Relaxed crystal structures

Y2GaP3 (I4/mmm), relaxed in r2SCAN+rVV10:
{"group": "I4/mmm", "cell": {"a": 3.91, "c": 16.78}, "sites": [["Y", "4e", 0, 0, 0.3346], ["Ga", "2a", 0, 0, 0], ["P", "2b", 0, 0, 0.5], ["P", "4e", 0, 0, 0.1625]]}

Y2GaP3 (Pnma), relaxed in r2SCAN+rVV10:
{"group": "Pnma", "cell": {"a": 10.569, "b": 3.847, "c": 12.731}, "sites": [["Y", "4c", 0.7887, 0.25, -0.0058], ["Y", "4c", 0.0313, 0.25, 0.7411], ["Ga", "4c", 0.2222, 0.25, 0.2282], ["P", "4c", 0.0497, 0.25, 0.1091], ["P", "4c", 0.3822, 0.25, 0.1014], ["P", "4c", 0.2776, 0.25, 0.8419]]}

Y2GaP3 (R3m), relaxed in r2SCAN+rVV10:
{"group": "R3m", "cell": {"a": 3.984, "c": 29.402}, "sites": [["P", "3a", 0, 0, 0], ["Y", "3a", 0, 0, 0.3816], ["P", "3a", 0, 0, 0.7759], ["Y", "3a", 0, 0, 0.1607], ["P", "3a", 0, 0, 0.5567], ["Ga", "3a", 0, 0, 0.9241]]}

Y2GaP3 (P2/m), no spin, relaxed in r2SCAN+rVV10:
{"group": "P2/m", "cell": {"a": 6.964, "b": 3.933, "c": 10.035, "beta": 105.7}, "sites": [["Ga", "2m", 0.8309, 0, 0.075], ["P", "2m", 0.1948, 0, 0.1608], ["P", "2n", 0.7001, 0.5, 0.1583], ["Y", "2n", 0.1019, 0.5, 0.33], ["Y", "2m", 0.5998, 0, 0.3292], ["P", "1c", 0, 0, 0.5], ["P", "1h", 0.5, 0.5, 0.5]]}

Y2GaP3 (P3m1), relaxed in r2SCAN+rVV10:
{"group": "P3m1", "cell": {"a": 3.952, "c": 126.385}, "sites": [["P", "1a", 0, 0, 0], ["P", "1b", "1/3", "2/3", 0.026], ["P", "1c", "2/3", "1/3", 0.0522], ["P", "1a", 0, 0, 0.0783], ["P", "1b", "1/3", "2/3", 0.1045], ["P", "1c", "2/3", "1/3", 0.1306], ["P", "1a", 0, 0, 0.1568], ["P", "1b", "1/3", "2/3", 0.1829], ["P", "1c", "2/3", "1/3", 0.209], ["P", "1a", 0, 0, 0.2352], ["P", "1b", "1/3", "2/3", 0.2613], ["P", "1c", "2/3", "1/3", 0.2875], ["P", "1a", 0, 0, 0.3136], ["P", "1b", "1/3", "2/3", 0.3398], ["P", "1c", "2/3", "1/3", 0.3659], ["P", "1a", 0, 0, 0.392], ["P", "1b", "1/3", "2/3", 0.4182], ["P", "1c", "2/3", "1/3", 0.4443], ["P", "1a", 0, 0, 0.4705], ["P", "1b", "1/3", "2/3", 0.4966], ["P", "1c", "2/3", "1/3", 0.5227], ["P", "1a", 0, 0, 0.5489], ["P", "1b", "1/3", "2/3", 0.575], ["P", "1c", "2/3", "1/3", 0.6012], ["P", "1a", 0, 0, 0.6273], ["P", "1b", "1/3", "2/3", 0.6535], ["P", "1c", "2/3", "1/3", 0.6806], ["Y", "1c", "2/3", "1/3", 0.0127], ["Y", "1a", 0, 0, 0.0391], ["Y", "1b", "1/3", "2/3", 0.0653], ["Y", "1c", "2/3", "1/3", 0.0914], ["Y", "1a", 0, 0, 0.1176], ["Y", "1b", "1/3", "2/3", 0.1437], ["Y", "1c", "2/3", "1/3", 0.1698], ["Y", "1a", 0, 0, 0.196], ["Y", "1b", "1/3", "2/3", 0.2221], ["Y", "1c", "2/3", "1/3", 0.2483], ["Y", "1a", 0, 0, 0.2744], ["Y", "1b", "1/3", "2/3", 0.3005], ["Y", "1c", "2/3", "1/3", 0.3267], ["Y", "1a", 0, 0, 0.3528], ["Y", "1b", "1/3", "2/3", 0.379], ["Y", "1c", "2/3", "1/3", 0.4051], ["Y", "1a", 0, 0, 0.4312], ["Y", "1b", "1/3", "2/3", 0.4574], ["Y", "1c", "2/3", "1/3", 0.4835], ["Y", "1a", 0, 0, 0.5097], ["Y", "1b", "1/3", "2/3", 0.5358], ["Y", "1c", "2/3", "1/3", 0.5619], ["Y", "1a", 0, 0, 0.588], ["Y", "1b", "1/3", "2/3", 0.614], ["Y", "1c", "2/3", "1/3", 0.6399], ["Y", "1a", 0, 0, 0.6655], ["Ga", "1b", "1/3", "2/3", 0.6871], ["P", "1b", "1/3", "2/3", 0.7055], ["Ga", "1a", 0, 0, 0.7114], ["P", "1a", 0, 0, 0.73], ["Ga", "1c", "2/3", "1/3", 0.7359], ["P", "1c", "2/3", "1/3", 0.7545], ["Ga", "1b", "1/3", "2/3", 0.7605], ["P", "1b", "1/3", "2/3", 0.779], ["Ga", "1a", 0, 0, 0.785], ["P", "1a", 0, 0, 0.8036], ["Ga", "1c", "2/3", "1/3", 0.8096], ["P", "1c", "2/3", "1/3", 0.8281], ["Ga", "1b", "1/3", "2/3", 0.8341], ["P", "1b", "1/3", "2/3", 0.8527], ["Ga", "1a", 0, 0, 0.8586], ["P", "1a", 0, 0, 0.8772], ["Ga", "1c", "2/3", "1/3", 0.8832], ["P", "1c", "2/3", "1/3", 0.9018], ["Ga", "1b", "1/3", "2/3", 0.9077], ["P", "1b", "1/3", "2/3", 0.9263], ["Ga", "1a", 0, 0, 0.9323], ["P", "1a", 0, 0, 0.9508], ["Ga", "1c", "2/3", "1/3", 0.9569], ["P", "1c", "2/3", "1/3", 0.9756], ["Ga", "1a", 0, 0, 0.9817]]}

Y2GaP3 (Imm2), relaxed in r2SCAN+rVV10:
{"group": "Imm2", "cell": {"a": 3.939, "b": 154.947, "c": 5.622}, "sites": [["Ga", "2a", 0, 0, 0.1], ["P", "2b", 0.5, 0, 0.3456], ["Ga", "4d", 0.5, 0.0122, 0.6], ["P", "4d", 0, 0.0122, 0.8456], ["Ga", "4d", 0, 0.0245, 0.1], ["P", "4d", 0.5, 0.0245, 0.3456], ["Ga", "4d", 0.5, 0.0367, 0.6], ["P", "4d", 0, 0.0367, 0.8454], ["Ga", "4d", 0, 0.0489, 0.1013], ["P", "4d", 0.5, 0.0489, 0.3457], ["Ga", "4d", 0.5, 0.0613, 0.5962], ["P", "4d", 0, 0.0609, 0.8397], ["Ga", "4d", 0, 0.0729, 0.0881], ["P", "4d", 0.5, 0.0735, 0.3518], ["P", "4d", 0, 0.0872, -0.0506], ["Y", "4d", 0, 0.0873, 0.46], ["P", "4d", 0.5, 0.1, 0.4581], ["Y", "4d", 0.5, 0.1, -0.0405], ["P", "4d", 0, 0.113, -0.0427], ["Y", "4d", 0, 0.1132, 0.4577], ["P", "4d", 0.5, 0.1261, 0.4571], ["Y", "4d", 0.5, 0.1262, -0.0428], ["P", "4d", 0, 0.1392, -0.043], ["Y", "4d", 0, 0.1392, 0.457], ["P", "4d", 0.5, 0.1522, 0.4568], ["Y", "4d", 0.5, 0.1522, -0.0432], ["P", "4d", 0, 0.1652, -0.0433], ["Y", "4d", 0, 0.1653, 0.4567], ["P", "4d", 0.5, 0.1783, 0.4565], ["Y", "4d", 0.5, 0.1783, -0.0435], ["P", "4d", 0, 0.1913, -0.0436], ["Y", "4d", 0, 0.1913, 0.4564], ["P", "4d", 0.5, 0.2044, 0.4563], ["Y", "4d", 0.5, 0.2044, -0.0437], ["P", "4d", 0, 0.2174, -0.0438], ["Y", "4d", 0, 0.2174, 0.4562], ["P", "4d", 0.5, 0.2304, 0.4561], ["Y", "4d", 0.5, 0.2304, -0.0439], ["P", "4d", 0, 0.2435, -0.0439], ["Y", "4d", 0, 0.2435, 0.4561]]}

Y2GaP3 (Imm2), relaxed in r2SCAN+rVV10:
{"group": "Imm2", "cell": {"a": 3.967, "b": 3.976, "c": 217.585}, "sites": [["P", "2a", 0, 0, 0], ["Y", "2a", 0.5, 0.5, -0.0002], ["P", "2a", 0.5, 0.5, 0.0131], ["Y", "2a", 0, 0, 0.0129], ["P", "2a", 0, 0, 0.0261], ["Y", "2a", 0.5, 0.5, 0.026], ["P", "2a", 0.5, 0.5, 0.0392], ["Y", "2a", 0, 0, 0.0391], ["P", "2a", 0, 0, 0.0522], ["Y", "2a", 0.5, 0.5, 0.0522], ["P", "2a", 0.5, 0.5, 0.0652], ["Y", "2a", 0, 0, 0.0652], ["P", "2a", 0, 0, 0.0783], ["Y", "2a", 0.5, 0.5, 0.0783], ["P", "2a", 0.5, 0.5, 0.0914], ["Y", "2a", 0, 0, 0.0914], ["P", "2a", 0, 0, 0.1044], ["Y", "2a", 0.5, 0.5, 0.1044], ["P", "2a", 0.5, 0.5, 0.1175], ["Y", "2a", 0, 0, 0.1175], ["P", "2a", 0, 0, 0.1305], ["Y", "2a", 0.5, 0.5, 0.1305], ["P", "2a", 0.5, 0.5, 0.1436], ["Y", "2a", 0, 0, 0.1436], ["P", "2a", 0, 0, 0.1566], ["Y", "2a", 0.5, 0.5, 0.1566], ["P", "2a", 0.5, 0.5, 0.1697], ["Y", "2a", 0, 0, 0.1697], ["P", "2a", 0, 0, 0.1827], ["Y", "2a", 0.5, 0.5, 0.1827], ["P", "2a", 0.5, 0.5, 0.1958], ["Y", "2a", 0, 0, 0.1958], ["P", "2a", 0, 0, 0.2088], ["Y", "2a", 0.5, 0.5, 0.2089], ["P", "2a", 0.5, 0.5, 0.2219], ["Y", "2a", 0, 0, 0.2219], ["P", "2a", 0, 0, 0.235], ["Y", "2a", 0.5, 0.5, 0.235], ["P", "2a", 0.5, 0.5, 0.248], ["Y", "2a", 0, 0, 0.248], ["P", "2a", 0, 0, 0.2611], ["Y", "2a", 0.5, 0.5, 0.2611], ["P", "2a", 0.5, 0.5, 0.2741], ["Y", "2a", 0, 0, 0.2741], ["P", "2a", 0, 0, 0.2872], ["Y", "2a", 0.5, 0.5, 0.2871], ["P", "2a", 0.5, 0.5, 0.3003], ["Y", "2a", 0, 0, 0.3001], ["P", "2a", 0, 0, 0.3131], ["Y", "2a", 0.5, 0.5, 0.3131], ["P", "2a", 0.5, 0.5, 0.3271], ["Y", "2a", 0, 0, 0.3254], ["Ga", "2b", 0, 0.5, 0.3355], ["P", "2a", 0, 0, 0.3415], ["Ga", "2b", 0.5, 0, 0.3477], ["P", "2a", 0.5, 0.5, 0.3536], ["Ga", "2b", 0, 0.5, 0.3598], ["P", "2a", 0, 0, 0.3658], ["Ga", "2b", 0.5, 0, 0.3719], ["P", "2a", 0.5, 0.5, 0.3779], ["Ga", "2b", 0, 0.5, 0.384], ["P", "2a", 0, 0, 0.39], ["Ga", "2b", 0.5, 0, 0.3961], ["P", "2a", 0.5, 0.5, 0.4021], ["Ga", "2b", 0, 0.5, 0.4082], ["P", "2a", 0, 0, 0.4142], ["Ga", "2b", 0.5, 0, 0.4204], ["P", "2a", 0.5, 0.5, 0.4264], ["Ga", "2b", 0, 0.5, 0.4325], ["P", "2a", 0, 0, 0.4385], ["Ga", "2b", 0.5, 0, 0.4446], ["P", "2a", 0.5, 0.5, 0.4506], ["Ga", "2b", 0, 0.5, 0.4567], ["P", "2a", 0, 0, 0.4627], ["Ga", "2b", 0.5, 0, 0.4689], ["P", "2a", 0.5, 0.5, 0.4748], ["Ga", "2b", 0, 0.5, 0.481], ["P", "2a", 0, 0, 0.4868]]}

Y2GaP3 (Imm2), no spin, relaxed in r2SCAN+rVV10:
{"group": "Imm2", "cell": {"a": 3.934, "b": 59.956, "c": 5.635}, "sites": [["Ga", "2a", 0, 0, 0.101], ["P", "2b", 0.5, 0, 0.3441], ["Ga", "4d", 0.5, 0.0319, 0.5944], ["P", "4d", 0, 0.031, 0.8378], ["Ga", "4d", 0, 0.062, 0.0864], ["P", "4d", 0.5, 0.0635, 0.3497], ["P", "4d", 0, 0.0989, 0.9469], ["Y", "4d", 0, 0.0991, 0.4576], ["P", "4d", 0.5, 0.1321, 0.4557], ["Y", "4d", 0.5, 0.1319, 0.9571], ["P", "4d", 0, 0.1656, 0.955], ["Y", "4d", 0, 0.166, 0.4554], ["P", "4d", 0.5, 0.1995, 0.4548], ["Y", "4d", 0.5, 0.1995, 0.9549], ["P", "4d", 0, 0.2331, 0.9548], ["Y", "4d", 0, 0.2332, 0.4548]]}

Y2GaP3 (Pmn21), relaxed in r2SCAN+rVV10:
{"group": "Pmn2_1", "cell": {"a": 3.938, "b": 47.784, "c": 5.627}, "sites": [["Y", "2a", 0, 0.0211, 0], ["Y", "2a", 0, 0.1056, 0.0001], ["Y", "2a", 0, 0.1901, 0.0003], ["Y", "2a", 0, 0.2749, 0.0025], ["Y", "2a", 0, 0.6838, 0.003], ["Y", "2a", 0, 0.7678, 0.0008], ["Y", "2a", 0, 0.8522, 0.0002], ["Y", "2a", 0, 0.9367, 0], ["Ga", "2a", 0, 0.4005, 0.639], ["Ga", "2a", 0, 0.4802, 0.6427], ["Ga", "2a", 0, 0.5593, 0.6441], ["Ga", "2a", 0, 0.6373, 0.6309], ["P", "2a", 0, 0.0211, 0.5], ["P", "2a", 0, 0.1057, 0.5001], ["P", "2a", 0, 0.1902, 0.5002], ["P", "2a", 0, 0.2748, 0.5011], ["P", "2a", 0, 0.3608, 0.3945], ["P", "2a", 0, 0.4405, 0.3884], ["P", "2a", 0, 0.5198, 0.3881], ["P", "2a", 0, 0.5984, 0.3825], ["P", "2a", 0, 0.6836, 0.4923], ["P", "2a", 0, 0.7674, 0.5003], ["P", "2a", 0, 0.852, 0.5001], ["P", "2a", 0, 0.9366, 0.5]]}
